Relaxed surfaces of MgIn2S4 (Fd-3m)

Miller indices refer to the conventional cell with roughly a = 10.8 Å. A slab's termination, or an adsorbate's site, needn't be the most stable one. Unless it was free, the lattice is the bulk crystal's, which may come from another functional.

A (211) slab (20 In, 10 Mg and 40 S atoms), relaxed in r2SCAN+rVV10:
70
Lattice="7.6115 0 0 0 18.6443 0 0 0 25.4475" pbc="T T F"
S 0.002 1.817 6.871
S 4.132 2.347 7.033
S 5.741 17.395 7.942
In 2.027 2.048 7.951
S 5.74 8.236 8.157
Mg 5.815 1.303 8.275
S 1.931 7.92 8.346
S 1.983 17.621 8.467
Mg 5.753 5.894 8.859
S 0.17 13.99 8.902
S 3.742 13.95 8.917
In 3.957 16.386 9.217
In 7.572 16.437 9.183
S 0.089 4.716 9.514
In 0.056 9.192 9.478
In 3.812 9.181 9.483
S 3.809 4.782 9.599
In 5.773 13.328 10.091
In 1.921 6.207 10.332
S 1.936 10.769 10.386
S 5.749 10.852 10.376
Mg 1.943 13.221 10.422
S 1.965 1.928 10.615
S 5.768 1.746 10.813
Mg 1.968 18.236 10.909
S 0.171 7.828 11.606
S 3.691 7.84 11.617
S 7.602 17.052 11.647
In 0.046 3.319 11.654
In 3.858 3.326 11.676
S 3.938 17.047 11.665
S 5.761 13.898 12.522
In 5.781 0 12.724
S 1.933 4.744 12.704
Mg 5.735 7.18 12.678
In 1.933 9.322 12.724
S 1.933 13.9 12.744
Mg 5.735 11.464 12.77
S 5.761 4.747 12.926
S 3.938 1.597 13.782
S 7.602 1.593 13.801
S 0.171 10.816 13.842
S 3.691 10.804 13.831
In 0.046 15.325 13.794
In 3.858 15.318 13.772
Mg 1.968 0.408 14.538
S 5.768 16.899 14.634
S 1.965 16.716 14.832
Mg 1.943 5.423 15.026
S 5.749 7.792 15.071
S 1.936 7.875 15.061
In 1.921 12.438 15.115
In 5.773 5.316 15.357
S 3.809 13.862 15.848
S 0.089 13.928 15.933
In 0.056 9.453 15.97
In 3.812 9.463 15.964
In 3.957 2.259 16.231
In 7.572 2.207 16.264
S 0.17 4.654 16.545
S 3.742 4.694 16.53
Mg 5.753 12.75 16.589
S 1.983 1.023 16.981
S 1.931 10.724 17.102
Mg 5.815 17.341 17.172
S 5.74 10.408 17.29
S 5.741 1.25 17.505
In 2.027 16.597 17.496
S 4.132 16.297 18.415
S 0.002 16.828 18.576

A (210) slab (20 In, 10 Mg and 40 S atoms), relaxed in r2SCAN+rVV10 with the first 22 atoms held:
70
Lattice="10.7643 0 0 -5.3821 12.0348 0 0 0 26.5077" pbc="T T F"
Mg 6.728 3.009 11.415
S -0.074 7.188 11.918
In 0 1.203 12.017
S 2.617 1.303 11.984
In -2.691 7.221 12.017
S 8.147 1.104 12.05
S 5.456 7.254 12.117
Mg -1.346 11.433 12.619
S 0.074 3.577 13.121
In 2.691 3.61 13.221
In 5.382 9.628 13.221
S 2.765 9.728 13.187
S 5.308 3.644 13.32
S -2.765 9.528 13.254
Mg 1.346 7.823 13.822
S 5.308 12.002 14.324
In 8.073 0 14.424
In 5.382 6.017 14.424
S 7.999 6.117 14.391
S 5.456 0.033 14.524
S 2.765 5.918 14.457
Mg -1.346 4.212 15.026
S 7.685 3.915 6.948
S 2.987 3.665 6.984
In 5.258 4.148 7.541
S 2.995 0.177 8.152
Mg 8.665 2.185 8.314
S 5.586 6.484 8.266
S 2.343 12.006 8.319
S -0.206 6.024 8.4
In 8.029 5.931 8.53
In 5.349 0.264 8.874
In 2.575 2.582 9.186
S 2.559 8.605 9.376
S -0.006 2.418 9.615
S 5.237 2.619 9.633
S -2.464 8.405 9.611
Mg -3.405 10.612 9.599
In 0.131 8.207 9.664
Mg 3.975 6.735 10.134
In 0.027 4.815 10.739
In 2.687 10.789 10.696
S 2.596 4.721 10.781
S 8.16 4.87 10.843
S 0.046 10.699 10.775
S 5.32 10.875 10.872
S 7.976 2.353 15.549
In -2.649 8.41 15.579
S -0.078 8.603 15.617
In 5.336 2.343 15.699
S 2.733 2.499 15.704
S 5.468 8.345 15.657
Mg 1.085 0.71 16.449
S 2.544 10.773 16.736
S 5.183 4.769 16.81
In 2.584 4.919 16.75
S -2.69 10.806 16.821
In -0.064 10.92 16.996
S 0.105 4.847 17.066
Mg 4.014 9.105 17.624
In 8.251 1.068 17.737
In 0.198 7.273 17.747
S -2.522 6.986 17.765
S 5.739 1.206 18.047
Mg 5.839 6.773 18.011
S 2.696 7.052 18.213
S -0.254 1.058 18.425
In -2.821 9.258 18.817
S -0.337 9.394 19.173
S 5.63 8.758 19.461

A (100) slab (16 In, 8 Mg and 32 S atoms), relaxed in r2SCAN+rVV10 with the first 26 atoms held:
56
Lattice="7.6115 0 0 0 15.223 0 0 0 25.1043" pbc="T T F"
S 3.806 0.105 11.132
S 3.806 3.701 11.132
S 3.806 7.717 11.132
S 3.806 11.312 11.132
In 1.903 1.903 11.207
In 5.709 1.903 11.207
In 1.903 9.514 11.207
In 5.709 9.514 11.207
S 0 0.105 11.281
S 0 3.701 11.281
S 0 7.717 11.281
S 0 11.312 11.281
Mg 3.806 5.709 12.552
Mg 3.806 13.32 12.552
S 1.798 1.903 13.823
S 5.814 1.903 13.823
S 1.798 9.514 13.823
S 5.814 9.514 13.823
In 0 0 13.898
In 0 3.806 13.898
In 0 7.611 13.898
In 0 11.417 13.898
S 1.798 5.709 13.972
S 5.814 5.709 13.972
S 1.798 13.32 13.972
S 5.814 13.32 13.972
S 6.154 13.937 8.078
Mg 7.419 0.78 8.213
S 2.088 5.704 8.176
S 5.665 5.907 8.22
S 2.295 13.244 8.151
S 1.993 1.711 8.538
S 5.407 2.082 8.495
S 5.492 9.654 8.48
In 3.794 7.642 8.614
S 1.854 9.372 8.574
In 3.556 11.176 8.616
In 3.926 15.112 8.64
In 3.947 4.186 8.687
Mg 0.065 5.759 9.681
Mg 0.199 13.201 9.724
Mg 3.896 2.076 15.38
Mg 3.776 9.576 15.41
In 1.948 5.744 16.479
In 5.51 5.939 16.459
In 5.827 12.946 16.459
In 1.94 13.423 16.474
S 0.142 3.82 16.563
S 7.559 7.367 16.598
S 0.206 11.499 16.574
S 7.278 15.02 16.597
S 3.878 4.07 16.904
S 3.679 7.605 16.88
S 3.153 0.365 17.032
Mg 1.125 1.687 16.951
S 3.799 11.722 16.958

A (310) slab (24 In, 12 Mg and 48 S atoms), relaxed in r2SCAN+rVV10 with the first 32 atoms held:
84
Lattice="10.7643 0 0 0 17.0198 0 0 0 23.8418" pbc="T T F"
S 2.765 3.31 9.864
S 2.617 11.82 9.864
S 5.456 5.91 10.574
S 10.69 14.42 10.574
Mg 9.419 1.702 10.668
In 8.073 5.957 10.668
Mg 6.728 10.212 10.668
In 8.073 14.467 10.668
S 10.69 6.004 10.762
S 5.456 14.514 10.762
In 5.382 0 11.519
S 2.765 0.094 11.472
In 0 8.51 11.519
S 2.617 8.604 11.472
S 8.147 8.416 11.566
S 7.999 16.926 11.566
S 5.308 2.506 12.276
S 0.074 11.016 12.276
In 2.691 2.553 12.37
Mg 4.037 6.808 12.37
In 2.691 11.063 12.37
Mg 1.346 15.318 12.37
S 0.074 2.6 12.464
S 5.308 11.11 12.464
In 0 5.106 13.221
S 8.147 5.2 13.174
In 5.382 13.616 13.221
S 7.999 13.71 13.174
S 2.617 5.012 13.268
S 2.765 13.522 13.268
S 10.69 7.612 13.978
S 5.456 16.122 13.978
S 10.558 5.014 6.987
S 5.589 13.524 6.987
S 5.701 4.549 7.236
S 10.445 13.059 7.236
In 8.184 4.734 7.555
In 7.963 13.244 7.555
S 2.65 6.938 7.904
S 2.733 15.448 7.904
Mg 10.379 7.275 7.96
Mg 5.767 15.785 7.96
In 5.21 6.867 8.275
S 7.969 7.119 8.287
In 0.172 15.377 8.275
S 8.178 15.629 8.287
S 0.143 0.856 8.633
S 5.239 9.365 8.633
S 5.148 0.93 8.897
Mg 1.388 5.041 8.921
S 0.234 9.44 8.897
Mg 3.994 13.55 8.921
In 2.595 0.73 9.066
In 2.787 9.24 9.066
S 8.005 3.479 9.747
S 8.142 11.989 9.747
In 5.376 3.437 9.755
In 0.006 11.947 9.755
S 5.4 7.75 14.1
S 10.746 16.259 14.1
Mg 6.79 3.327 14.175
Mg 9.357 11.837 14.175
In 8.053 7.66 14.383
In 8.093 16.17 14.383
In 10.643 1.829 14.844
In 5.503 10.339 14.844
S 2.485 1.68 14.914
S 2.897 10.19 14.914
S 8.203 1.59 15.143
S 7.943 10.1 15.143
Mg 1.924 8.023 15.352
Mg 3.458 16.533 15.352
S 0.181 4.209 15.739
In 2.697 4.288 15.71
S 5.201 12.719 15.739
In 2.685 12.798 15.71
S 5.155 3.866 15.956
S 0.227 12.376 15.956
In 5.448 6.312 16.232
In 10.698 14.822 16.232
S 7.755 6.74 16.682
S 8.391 15.25 16.682
S 3.025 6.558 16.907
S 2.357 15.068 16.907

A (311) slab (16 In, 8 Mg and 32 S atoms), relaxed in r2SCAN+rVV10 with the first 19 atoms held:
56
Lattice="7.6115 0 0 -3.8057 12.6222 0 0 0 27.3222" pbc="T T F"
Mg 5.709 0.574 11.7
S -1.903 10.838 11.994
S 1.903 10.774 12.128
S 0.105 4.558 12.173
S 3.701 4.558 12.173
In 1.903 6.311 12.917
S 1.903 1.848 13.706
S 0.105 8.064 13.661
S 3.701 8.064 13.661
S 5.709 1.785 13.84
Mg -1.903 12.048 14.134
In 0 3.442 14.54
In 3.806 3.442 14.54
In 1.903 9.754 14.54
Mg -1.903 7.459 14.945
S 1.903 5.1 15.239
S 5.709 5.037 15.373
S 0.105 11.443 15.418
S 3.701 11.443 15.418
S 4.053 7.127 6.866
S 5.615 0.817 7.025
S 1.834 0.793 7.362
Mg 1.711 11.321 8.077
In -0.139 2.163 8.205
In 3.841 2.233 8.21
In -2.283 8.544 8.245
S 5.729 3.957 8.553
Mg 2.783 6.218 8.667
S 1.963 3.939 8.846
S -0.302 10.13 8.766
S 3.767 10.414 8.984
In -1.956 12.086 9.608
S 3.693 1.086 10.472
S 0.115 1.184 10.525
S -1.932 7.504 10.51
S 1.923 7.541 10.555
Mg 5.744 4.974 10.801
In 1.917 2.916 11.321
In -0.023 9.173 11.335
In 3.79 9.193 11.393
In 5.616 0.488 16.297
S -0.179 2.27 16.903
S 3.919 2.383 16.981
S -1.865 8.713 17.011
S 1.979 8.691 16.998
Mg 2.128 6.261 17.544
Mg 1.88 1.264 17.702
In 5.791 4.179 17.746
In 3.842 10.415 17.709
In 0.034 10.259 18.236
S 1.929 11.912 18.57
S 0.15 5.359 18.736
S -1.974 11.803 18.792
S 4.17 5.689 18.931
In -1.449 7.25 19.069
S -0.277 8.915 20.303

A (311) slab (32 In, 16 Mg and 64 S atoms), relaxed in r2SCAN+rVV10:
112
Lattice="13.1835 0 0 4.3945 14.5749 0 0 0 27.3222" pbc="T T F"
S 7.666 1.874 7.5
S 10.909 12.392 7.511
S 9.041 5.306 7.72
S 10.088 8.793 7.719
S 1.528 1.546 7.84
S 3.69 8.811 7.834
S 2.335 5.169 8.141
In 8.133 7.481 8.112
S 4.593 12.624 8.058
In 11.354 14.46 8.538
In 11 6.615 8.831
Mg 14.802 9.488 8.899
Mg 12.669 2.097 8.972
In 3.298 2.908 9.039
In 4.177 6.625 9.034
In 5.281 10.42 9.024
In 6.59 13.968 9.035
Mg 7.754 3.579 9.077
Mg 9.94 10.954 9.06
S 4.433 0.635 9.512
S 10.89 0.646 9.478
S 14.275 11.7 9.468
S 5.402 4.399 9.648
S 12.118 4.406 9.581
S 13.177 7.792 9.564
S 7.544 11.567 9.636
S 6.413 8.009 9.668
In 16.331 13.031 10.171
In 14.304 5.555 10.387
S 12.065 14.256 11.084
S 9.994 6.921 11.168
S 8.82 3.348 11.31
S 2.249 3.369 11.333
S 11.002 10.552 11.275
S 4.362 10.755 11.321
S 5.423 14.159 11.288
S 3.241 6.848 11.357
In 13.149 11.948 11.737
Mg 5.413 0.348 11.759
In 9.854 1.011 11.773
Mg 7.707 7.617 11.781
In 10.978 4.591 12.002
In 12.097 8.312 11.975
In 4.433 4.591 12.142
In 6.555 11.965 12.119
Mg 3.291 8.971 12.588
S 15.224 13.306 12.562
Mg 1.153 1.606 12.671
S 13.078 5.988 12.653
S 11.985 2.34 12.781
S 14.142 9.663 12.777
S 6.544 5.865 12.984
S 7.678 9.733 12.954
S 8.667 13.171 13.028
S 5.471 2.424 13.061
In 9.887 10.983 13.63
In 7.691 3.592 13.693
S 8.911 1.404 14.294
S 11.034 8.71 14.338
S 12.107 12.151 14.262
S 9.9 4.842 14.368
S 3.436 4.911 14.545
S 5.593 12.235 14.541
Mg 14.287 5.603 14.734
S 4.5 8.587 14.67
Mg 16.425 12.969 14.652
S 2.354 1.269 14.76
In 11.023 2.61 15.203
In 13.145 9.984 15.181
In 5.481 6.263 15.347
In 6.6 9.984 15.32
Mg 9.871 6.958 15.541
In 7.724 13.564 15.549
In 4.429 2.627 15.585
Mg 12.165 14.226 15.563
S 12.155 0.416 16.034
S 13.216 3.82 16.001
S 6.576 4.023 16.047
S 14.337 7.727 15.965
S 8.758 11.227 16.012
S 15.329 11.206 15.99
S 5.513 0.319 16.238
S 7.584 7.654 16.154
In 3.274 9.02 16.935
In 1.247 1.544 17.151
S 10.034 3.008 17.686
S 11.165 6.566 17.655
S 5.46 10.168 17.741
S 12.176 10.176 17.674
S 4.401 6.783 17.758
S 6.688 13.929 17.844
S 13.145 13.94 17.81
S 3.303 2.875 17.854
Mg 9.824 10.996 18.246
In 10.988 0.607 18.287
Mg 7.638 3.621 18.262
In 12.297 4.155 18.299
In 13.401 7.95 18.288
In 14.28 11.666 18.284
Mg 2.776 5.087 18.423
Mg 4.909 12.478 18.35
In 6.578 7.96 18.491
In 6.224 0.115 18.785
In 9.445 7.094 19.21
S 15.243 9.406 19.181
S 12.985 1.951 19.264
S 13.888 5.764 19.488
S 16.05 13.029 19.482
S 7.49 5.782 19.603
S 8.537 9.268 19.602
S 6.669 2.183 19.811
S 9.912 12.701 19.822

A (210) slab (40 In, 20 Mg and 80 S atoms), relaxed in r2SCAN+rVV10 with the first 54 atoms held:
140
Lattice="13.1835 0 0 -4.3945 19.6528 0 0 0 26.3748" pbc="T T F"
S 4.516 6.906 11.349
S 10.986 6.96 11.283
S 8.91 16.732 11.349
S 2.197 16.786 11.283
S 2.076 1.938 11.415
In -1.099 9.335 11.382
In 5.493 9.335 11.382
S 6.47 11.765 11.415
In -3.296 19.161 11.382
In 3.296 19.161 11.382
S 8.789 1.884 11.482
S 0 11.71 11.482
Mg 2.197 6.387 11.984
Mg 6.592 16.214 11.984
S 7.63 8.298 12.486
S -1.159 18.125 12.486
In 10.986 0.983 12.586
S 12.146 3.331 12.552
In 6.592 5.896 12.586
S 1.038 8.461 12.619
In 2.197 10.809 12.586
S 3.357 13.157 12.552
In -2.197 15.722 12.586
S 5.432 18.287 12.619
S 5.554 3.493 12.685
S 9.948 13.32 12.685
Mg 10.986 5.405 13.187
Mg 2.197 15.231 13.187
S 0 0.081 13.69
S 4.394 9.908 13.69
S 6.713 0.027 13.756
In 1.099 2.457 13.789
In 7.69 2.457 13.789
S 8.668 4.886 13.822
S -2.076 9.854 13.756
In -1.099 12.283 13.789
In 5.493 12.283 13.789
S -0.121 14.712 13.822
S 2.197 4.832 13.889
S 6.592 14.658 13.889
Mg 8.789 9.335 14.391
Mg 0 19.161 14.391
S 9.827 1.42 14.893
S 1.038 11.246 14.893
S 3.235 1.582 15.026
In 4.394 3.931 14.993
S 5.554 6.279 14.959
In 0 8.844 14.993
S 7.63 11.409 15.026
In 8.789 13.757 14.993
S -3.235 16.105 14.959
In 4.394 18.67 14.993
S -1.038 6.441 15.092
S 3.357 16.268 15.092
S 7.775 2.157 7.346
S -0.922 11.987 7.375
S 7.943 16.718 7.529
S 3.553 6.761 7.597
S 0.896 2.79 7.696
S 10.046 7.775 7.735
S 5.536 12.565 7.677
S 1.309 17.551 7.753
In 6.876 0.102 8.036
In -1.952 9.997 8.058
In 6.894 14.454 8.201
In 2.459 4.614 8.354
Mg 2.589 1.406 8.685
S 4.391 3.172 8.662
S 10.967 4.076 8.764
Mg 2.428 8.588 8.841
S 9.141 13.634 8.789
S 2.298 13.83 8.812
Mg 6.83 18.379 8.873
In -1.39 6.396 9.003
S 0.029 8.561 8.982
S 6.584 8.852 9.03
S 4.435 18.419 9.029
S -2.188 18.665 9.037
In 5.57 6.604 9.053
In -3.368 16.023 9.085
In 3.093 16.149 9.054
Mg 8.665 3.244 9.306
Mg -0.022 13.117 9.33
In 4.387 12.78 9.899
In -0.283 3.038 10.001
S 7.562 5.463 10.047
In 8.752 7.946 10.049
S 5.411 15.255 10.107
S -1.125 15.374 10.07
In 0.002 17.71 10.074
S 12.144 0.528 10.238
S 0.938 5.391 10.156
S 3.357 10.316 10.238
S 5.571 0.378 10.26
S 9.954 10.239 10.267
Mg 8.764 12.333 10.785
Mg 4.427 2.418 10.927
Mg 4.346 8.364 15.448
Mg 8.839 18.177 15.604
S 6.572 3.016 16.132
S 2.053 7.84 16.11
S -2.232 12.819 16.143
S 6.492 17.688 16.111
S 8.869 7.734 16.224
S 0.137 3.023 16.287
In 1.137 5.421 16.309
S 4.51 12.715 16.341
In 5.55 15.256 16.312
S 0.085 17.644 16.265
In 7.944 5.255 16.38
In -1.085 15.229 16.463
Mg 10.948 2.251 17.052
Mg 2.078 12.149 17.063
In 2.121 1.779 17.295
S 3.289 4.415 17.34
In 6.692 12.013 17.317
S 7.694 14.261 17.34
In 2.303 16.504 17.329
S 3.107 19.013 17.349
In 11.167 6.675 17.365
S -1.355 9.177 17.393
Mg 5.89 1.118 17.515
Mg 10.235 10.985 17.522
S 10.004 4.509 17.617
S 1.091 14.368 17.553
S -3.608 19.348 17.586
Mg 4.819 6.299 17.698
S 4.902 8.8 17.729
In 7.275 8.354 18.031
In -1.496 18.211 18.168
In 1.004 8.662 18.333
In 5.437 18.443 18.322
S 0.185 6.295 18.648
S 4.528 16.102 18.612
S 6.975 5.964 18.687
S -2.004 15.943 18.692
S 3.891 0.852 18.839
S 8.139 10.597 18.784
S 10.678 0.873 19.013
S 1.886 10.716 19.016

A (531) slab (24 In, 12 Mg and 48 S atoms), relaxed in r2SCAN+rVV10 with the first 33 atoms held:
84
Lattice="13.1835 0 0 -2.1972 12.9991 0 0 0 25.3825" pbc="T T F"
S 10.986 7.49 10.734
S 5.554 0.816 10.834
S 4.516 7.449 10.809
S 12.146 1 10.935
Mg 4.394 2.971 11.074
In 2.197 11.513 11.302
Mg 2.197 7.057 11.529
S 7.63 9.028 11.669
S 2.076 2.579 11.794
S 1.038 9.212 11.769
S 8.789 2.538 11.869
In 1.099 0.186 12.211
In 7.69 0.186 12.211
In 6.592 6.685 12.211
S 4.394 10.832 12.553
S 11.108 10.791 12.628
S 12.146 4.158 12.654
S 5.554 4.343 12.754
Mg 10.986 6.314 12.894
In 10.986 1.857 13.121
Mg 8.789 10.399 13.348
S 1.038 12.37 13.488
S 8.668 5.922 13.614
S 7.63 12.555 13.588
S 2.197 5.881 13.689
In 1.099 3.528 14.031
In 7.69 3.528 14.031
In 0 10.028 14.031
S 6.713 1.135 14.448
S 0 1.176 14.373
S 5.554 7.501 14.473
S -1.038 7.686 14.574
Mg 4.394 9.656 14.713
S 4.673 0.534 6.869
S 3.508 6.659 7.067
S 8.426 2.253 7.896
S 1.262 2.578 7.994
S -0.143 8.568 8.011
In 2.71 4.544 8.071
S 6.611 8.711 8.125
Mg 2.816 0.722 8.229
Mg 2.279 8.502 8.152
In 6.356 1.252 8.362
S 11.327 4.212 8.746
In 5.537 6.489 8.696
S 10.014 10.354 8.846
S 4.94 3.956 8.909
In -0.873 6.429 8.935
S 3.217 10.488 9.101
In 8.691 8.328 9.538
Mg 9.012 3.732 9.62
Mg 8.764 12.192 9.758
S 1.272 5.564 9.939
S 7.797 5.905 9.926
S -0.016 12.19 10.038
S 6.414 12.22 9.973
In 0.013 3.251 10.227
In -1.07 9.803 10.222
In 5.416 9.91 10.172
In 4.387 5.126 15.022
S 3.252 2.755 15.308
Mg 4.369 0.504 15.394
S 9.784 2.731 15.381
S 2.089 9.212 15.364
S 8.838 9.079 15.48
In 8.736 0.375 15.754
In 7.699 6.67 15.788
In 1.209 6.859 15.983
S 6.589 4.487 16.235
S -0.053 4.606 16.203
S -1.335 10.908 16.303
Mg 10.772 4.589 16.548
S 5.379 11.126 16.546
Mg -0.013 0.308 16.724
In 11.175 8.41 16.74
In 7.719 10.714 16.79
S 3.13 5.724 17.272
In 0.966 10.45 17.33
In 1.972 3.473 17.394
S 8.509 12.875 17.425
S 9.651 6.506 17.493
S 2.177 12.459 17.56
S 0.119 8.179 18.095
S 0.925 1.662 18.479

A (331) slab (20 In, 10 Mg and 40 S atoms), relaxed in r2SCAN+rVV10 with the first 28 atoms held:
70
Lattice="7.6115 0 0 3.8057 16.5889 0 0 0 26.8769" pbc="T T F"
In 5.709 3.056 11.372
In 3.806 11.35 11.372
In 7.611 11.35 11.372
S 3.701 8.803 11.973
S 7.717 8.803 11.973
S 1.903 0.388 12.109
S 5.709 0.533 12.075
Mg 5.709 7.421 12.298
In 5.709 14.406 12.607
Mg 1.903 4.802 12.916
S 9.514 11.69 13.139
S 5.709 11.835 13.105
S 3.911 3.42 13.242
S 7.506 3.42 13.242
In 3.806 0.873 13.842
In 7.611 0.873 13.842
In 9.514 9.168 13.842
S 3.911 14.915 14.442
S 7.506 14.915 14.442
S 1.903 6.645 14.544
S 5.709 6.5 14.578
Mg 9.514 13.533 14.768
In 5.709 3.929 15.077
Mg 5.709 10.914 15.385
S 1.903 1.213 15.609
S 5.709 1.358 15.575
S 3.701 9.532 15.711
S 7.717 9.532 15.711
S 5.709 4.485 7.261
S 9.514 16.346 7.901
S 5.709 15.906 7.956
In 5.709 2.093 8.104
S 3.704 7.698 8.208
S 7.713 7.698 8.208
Mg 5.709 8.918 8.651
In 3.953 5.339 9.01
In 7.465 5.339 9.01
In 5.709 13.923 9.202
S 5.709 11.243 9.494
S 3.751 2.762 9.628
S 7.666 2.762 9.628
Mg 1.903 1.017 9.656
S 9.514 10.908 9.666
In 9.514 8.384 9.943
Mg 9.514 15.49 10.132
S 1.903 5.752 10.568
S 5.709 5.554 10.83
S 3.806 13.956 10.868
S 7.612 13.956 10.868
In 3.841 7.101 16.384
In 7.576 7.101 16.384
In 5.709 15.323 16.383
Mg 1.903 3.241 16.765
S 5.709 12.739 16.841
S 9.514 12.399 16.854
S 3.914 4.451 17.005
S 7.503 4.451 17.005
In 9.514 9.892 17.746
Mg 5.709 0.114 17.89
S 1.903 7.417 18.09
S 5.709 7.358 18.153
In 5.709 3.595 18.445
In 3.767 12.992 18.38
In 7.651 12.992 18.38
S 3.95 15.414 18.371
S 7.468 15.414 18.371
Mg 5.709 9.662 18.837
S 3.687 10.821 19.505
S 7.73 10.821 19.505
S 5.709 1.723 19.755
